Relaxed structures: TaTi5O12

In TaTi5O12, one O atom in 24 (site 2 of 5) was replaced by N or S. All runs used one cell of 36 atoms, in which the atoms and the lattice relaxed.

TaTi5O12 (C2/m), relaxed in r2SCAN+D3(BJ):
{"group": "C2/m", "cell": {"a": 8.82, "b": 6.556, "c": 7.166, "beta": 113.14}, "sites": [["O", "4g", 0, 0.3031, 0], ["O", "4i", 0.0666, 0.5, 0.3709], ["O", "4i", 0.1022, 0, 0.2971], ["O", "4i", 0.2314, 0, 0.0348], ["O", "8j", 0.167, 0.1976, 0.6677], ["Ta", "2c", 0, 0, 0.5], ["Ti", "2a", 0, 0, 0], ["Ti", "4i", 0.1604, 0.5, 0.1619], ["Ti", "4i", 0.162, 0.5, 0.6736]]}

TaTi5O12 (C2/m), relaxed in HSE06:
{"group": "C2/m", "cell": {"a": 8.809, "b": 6.568, "c": 7.167, "beta": 113.4}, "sites": [["O", "4g", 0, 0.3009, 0], ["O", "4i", 0.0652, 0.5, 0.3702], ["O", "4i", 0.1021, 0, 0.2965], ["O", "4i", 0.2318, 0, 0.0363], ["O", "8j", 0.1667, 0.1984, 0.6672], ["Ta", "2c", 0, 0, 0.5], ["Ti", "2a", 0, 0, 0], ["Ti", "4i", 0.1589, 0.5, 0.1603], ["Ti", "4i", 0.1623, 0.5, 0.6731]]}

N substituting for O (site 2 of 5) in TaTi5O12 (C2/m), 1 in 24, relaxed in r2SCAN:
36
Lattice="0 -6.5736 0 1.5895 3.2868 6.6118 -8.8473 0 -0.0108" pbc="T T T"
O -4.425 -5.287 -0.001
O -4.425 -1.286 -0.001
Ti 0.006 0 0.057
O -2.476 -3.287 0.24
O -6.888 0 0.206
Ti -7.889 -3.287 1.065
Ti -3.507 0 1.118
N 0.08 0 1.948
O -4.357 -3.287 1.955
Ti -6.872 0 2.137
O -2.439 -5.274 2.206
O -6.823 -4.575 2.172
Ti -2.367 -3.287 2.152
O -6.823 -1.998 2.172
O -2.439 -1.299 2.206
O -0.468 -3.287 2.434
O -4.859 0 2.461
Ta -5.846 -3.287 3.303
Ta -1.371 0 3.26
O -2.361 -3.287 4.16
O -6.788 0 4.157
O -4.834 -1.993 4.407
O -0.429 -1.297 4.434
Ti -4.875 0 4.425
O -0.429 1.297 4.434
O -4.834 1.993 4.407
Ti -0.457 -3.287 4.486
O -7.334 -3.287 4.598
O -2.91 0 4.667
Ti -3.779 -3.287 5.525
Ti 0.638 0 5.525
O -0.36 -3.287 6.369
O -4.783 0 6.37
O -7.253 -1.277 6.584
Ti -2.84 0 6.588
O -7.253 1.277 6.584

N substituting for O (site 2 of 5) in TaTi5O12 (C2/m), 1 in 24, relaxed in PBEsol:
36
Lattice="0 -6.5664 0 1.5726 3.2832 6.5868 -8.8208 0 0.0055" pbc="T T T"
O -4.412 -5.28 0.008
O -4.412 -1.287 0.008
Ti 0.008 0 0.058
O -2.469 -3.283 0.24
O -6.869 0 0.215
Ti -7.873 -3.283 1.078
Ti -3.497 0 1.115
N 0.08 0 1.944
O -4.345 -3.283 1.958
Ti -2.364 -3.283 2.146
Ti -6.848 0 2.137
O -2.437 -5.265 2.2
O -6.808 -4.573 2.175
O -6.808 -1.993 2.175
O -2.437 -1.301 2.2
O -0.467 -3.283 2.429
O -4.846 0 2.465
Ta -5.834 -3.283 3.301
Ta -1.377 0 3.253
O -2.365 -3.283 4.147
O -6.777 0 4.156
O -4.824 -1.988 4.406
O -0.434 -1.298 4.424
Ti -4.876 0 4.419
O -0.434 1.298 4.424
O -4.824 1.988 4.406
Ti -0.461 -3.283 4.474
O -7.323 -3.283 4.599
O -2.909 0 4.656
Ti -3.774 -3.283 5.507
Ti 0.623 0 5.506
O -0.373 -3.283 6.353
O -4.779 0 6.361
O -7.245 -1.277 6.578
Ti -2.849 0 6.569
O -7.245 1.277 6.578

N substituting for O (site 2 of 5) in TaTi5O12 (C2/m), 1 in 24, relaxed in r2SCAN+D3(BJ):
36
Lattice="0 -6.5526 0 1.5901 3.2763 6.5971 -8.8256 0 -0.0168" pbc="T T T"
O -4.414 -5.268 -0.004
O -4.414 -1.285 -0.004
Ti 0.005 0 0.058
O -2.468 -3.276 0.234
O -6.87 0 0.199
Ti -7.866 -3.276 1.052
Ti -3.494 0 1.106
O -4.344 -3.276 1.948
N 0.082 0 1.945
Ti -2.358 -3.276 2.149
Ti -6.851 0 2.129
O -2.432 -5.255 2.198
O -6.804 -4.563 2.161
O -6.804 -1.99 2.161
O -2.432 -1.298 2.198
O -0.462 -3.276 2.43
O -4.844 0 2.452
Ta -5.83 -3.276 3.291
Ta -1.368 0 3.252
O -2.355 -3.276 4.146
O -6.771 0 4.141
O -4.818 -1.985 4.395
O -0.424 -1.295 4.426
Ti -4.86 0 4.409
O -0.424 1.295 4.426
O -4.818 1.985 4.395
Ti -0.453 -3.276 4.473
O -7.314 -3.276 4.584
O -2.899 0 4.652
Ti -3.771 -3.276 5.511
Ti 0.636 0 5.514
O -0.357 -3.276 6.358
O -4.768 0 6.353
O -7.231 -1.275 6.564
Ti -2.827 0 6.572
O -7.231 1.275 6.564

N substituting for O (site 2 of 5) in TaTi5O12 (C2/m), 1 in 24, relaxed in HSE06:
36
Lattice="0 -6.5602 0 1.5787 3.2801 6.5873 -8.8183 0 -0.0033" pbc="T T T"
O -4.41 -5.271 0.003
O -4.41 -1.29 0.003
Ti 0.007 0 0.061
O -2.47 -3.28 0.246
O -6.869 0 0.216
Ti -7.87 -3.28 1.071
Ti -3.507 0 1.114
O -4.341 -3.28 1.948
N 0.083 0 1.936
Ti -2.362 -3.28 2.144
Ti -6.853 0 2.135
O -2.431 -5.259 2.201
O -6.805 -4.565 2.166
O -6.805 -1.995 2.166
O -2.431 -1.301 2.201
O -0.474 -3.28 2.425
O -4.849 0 2.457
Ta -1.372 0 3.244
Ta -5.829 -3.28 3.301
O -2.349 -3.28 4.149
O -6.764 0 4.147
O -4.821 -1.985 4.395
O -0.426 -1.294 4.421
Ti -4.859 0 4.416
O -0.426 1.294 4.421
O -4.821 1.985 4.395
Ti -0.46 -3.28 4.475
O -7.316 -3.28 4.59
O -2.907 0 4.657
Ti -3.768 -3.28 5.515
Ti 0.636 0 5.502
O -0.361 -3.28 6.34
O -4.769 0 6.345
O -7.235 -1.273 6.567
Ti -2.838 0 6.57
O -7.235 1.273 6.567

N substituting for O (site 2 of 5) in TaTi5O12 (C2/m), 1 in 24, relaxed in HISS:
36
Lattice="0 -6.5323 0 1.5845 3.2662 6.5681 -8.7839 0 -0.0194" pbc="T T T"
O -4.393 -5.213 -0.003
O -4.393 -1.319 -0.003
Ti 0.008 0 0.074
O -2.449 -3.266 0.244
O -6.849 0 0.211
Ti -7.797 -3.266 1.049
Ti -3.484 0 1.049
O -4.314 -3.266 1.939
N 0.079 0 1.925
O -6.78 -4.536 2.142
Ti -2.346 -3.266 2.137
O -6.78 -1.997 2.142
Ti -6.83 0 2.128
O -2.411 -5.224 2.199
O -2.411 -1.308 2.199
O -0.458 -3.266 2.426
O -4.843 0 2.44
Ta -1.393 0 3.222
Ta -5.775 -3.266 3.306
O -2.317 -3.266 4.134
O -6.743 0 4.117
Ti -0.442 -3.266 4.436
O -4.804 -1.963 4.363
O -0.413 -1.28 4.41
Ti -4.835 0 4.351
O -0.413 1.28 4.41
O -4.804 1.963 4.363
O -7.277 -3.266 4.565
O -2.893 0 4.627
Ti -3.725 -3.266 5.524
Ti 0.621 0 5.494
O -0.351 -3.266 6.317
O -4.748 0 6.315
O -7.195 -1.255 6.533
Ti -2.828 0 6.547
O -7.195 1.255 6.533

S substituting for O (site 2 of 5) in TaTi5O12 (C2/m), 1 in 24, relaxed in r2SCAN:
36
Lattice="0 -6.5544 0 1.5253 3.2772 6.7128 -8.9971 0 0.1112" pbc="T T T"
O -4.494 -5.275 0.1
O -4.494 -1.28 0.1
Ti -4.612 -3.277 0.208
O -6.972 0 0.244
O -2.536 -3.277 0.325
Ti -3.371 0 1.028
Ti -8.035 -3.277 1.171
O -4.436 -3.277 2.102
Ti -6.693 0 2.101
S 0.023 0 2.058
Ti -2.407 -3.277 2.162
O -2.553 -5.266 2.343
O -6.879 -4.558 2.25
O -6.879 -1.996 2.25
O -2.553 -1.289 2.343
O -0.498 -3.277 2.485
O -4.934 0 2.677
Ta -5.978 -3.277 3.431
Ta -1.781 0 3.626
O -2.467 -3.277 4.283
O -6.975 0 4.33
Ti -0.562 -3.277 4.486
O -4.984 -1.993 4.573
O -0.586 -1.287 4.579
Ti -5.163 0 4.613
O -0.586 1.287 4.579
O -4.984 1.993 4.573
O -7.543 -3.277 4.676
O -3.124 0 4.936
Ti -3.846 -3.277 5.623
Ti 0.573 0 5.581
O -0.428 -3.277 6.477
Ti -7.365 -3.277 6.63
O -4.98 0 6.591
O -7.442 -1.27 6.731
O -7.442 1.27 6.731

S substituting for O (site 2 of 5) in TaTi5O12 (C2/m), 1 in 24, relaxed in PBEsol:
36
Lattice="0 -6.5447 0 1.5089 3.2724 6.6832 -8.9634 0 0.125" pbc="T T T"
O -4.478 -5.265 0.108
O -4.478 -1.279 0.108
Ti -4.598 -3.272 0.212
O -2.529 -3.272 0.316
O -6.947 0 0.256
Ti -3.361 0 1.029
Ti -8.012 -3.272 1.183
S 0.018 0 2.05
O -4.417 -3.272 2.106
Ti -6.671 0 2.109
O -6.863 -4.556 2.249
Ti -2.399 -3.272 2.156
O -6.863 -1.989 2.249
O -2.545 -5.255 2.328
O -2.545 -1.29 2.328
O -0.494 -3.272 2.478
O -4.91 0 2.681
Ta -5.959 -3.272 3.424
Ta -1.778 0 3.612
O -2.47 -3.272 4.261
O -6.964 0 4.313
Ti -0.565 -3.272 4.476
O -4.971 -1.987 4.57
O -0.587 -1.289 4.559
Ti -5.155 0 4.603
O -0.587 1.289 4.559
O -4.971 1.987 4.57
O -7.53 -3.272 4.666
O -3.122 0 4.927
Ti -3.839 -3.272 5.603
Ti 0.554 0 5.566
O -0.433 -3.272 6.455
Ti -7.338 -3.272 6.61
O -4.973 0 6.577
O -7.423 -1.272 6.718
O -7.423 1.272 6.718

S substituting for O (site 2 of 5) in TaTi5O12 (C2/m), 1 in 24, relaxed in r2SCAN+D3(BJ):
36
Lattice="0 -6.5341 0 1.5291 3.267 6.6933 -8.9717 0 0.1" pbc="T T T"
O -4.485 -5.256 0.095
O -4.485 -1.278 0.095
Ti -4.59 -3.267 0.202
O -6.951 0 0.232
O -2.531 -3.267 0.315
Ti -3.373 0 1.032
Ti -8.012 -3.267 1.16
O -4.418 -3.267 2.093
Ti -6.664 0 2.089
S 0.028 0 2.053
O -6.856 -4.546 2.229
Ti -2.391 -3.267 2.157
O -6.856 -1.988 2.229
O -2.541 -5.246 2.33
O -2.541 -1.288 2.33
O -0.488 -3.267 2.475
O -4.907 0 2.659
Ta -5.954 -3.267 3.411
Ta -1.769 0 3.61
O -2.459 -3.267 4.259
O -6.954 0 4.295
Ti -0.556 -3.267 4.483
O -7.52 -3.267 4.649
O -4.966 -1.984 4.554
O -0.58 -1.286 4.566
Ti -5.144 0 4.605
O -0.58 1.286 4.566
O -4.966 1.984 4.554
O -3.112 0 4.917
Ti -3.832 -3.267 5.604
Ti 0.577 0 5.564
O -0.419 -3.267 6.459
Ti -7.337 -3.267 6.6
O -4.963 0 6.561
O -7.413 -1.268 6.698
O -7.413 1.268 6.698
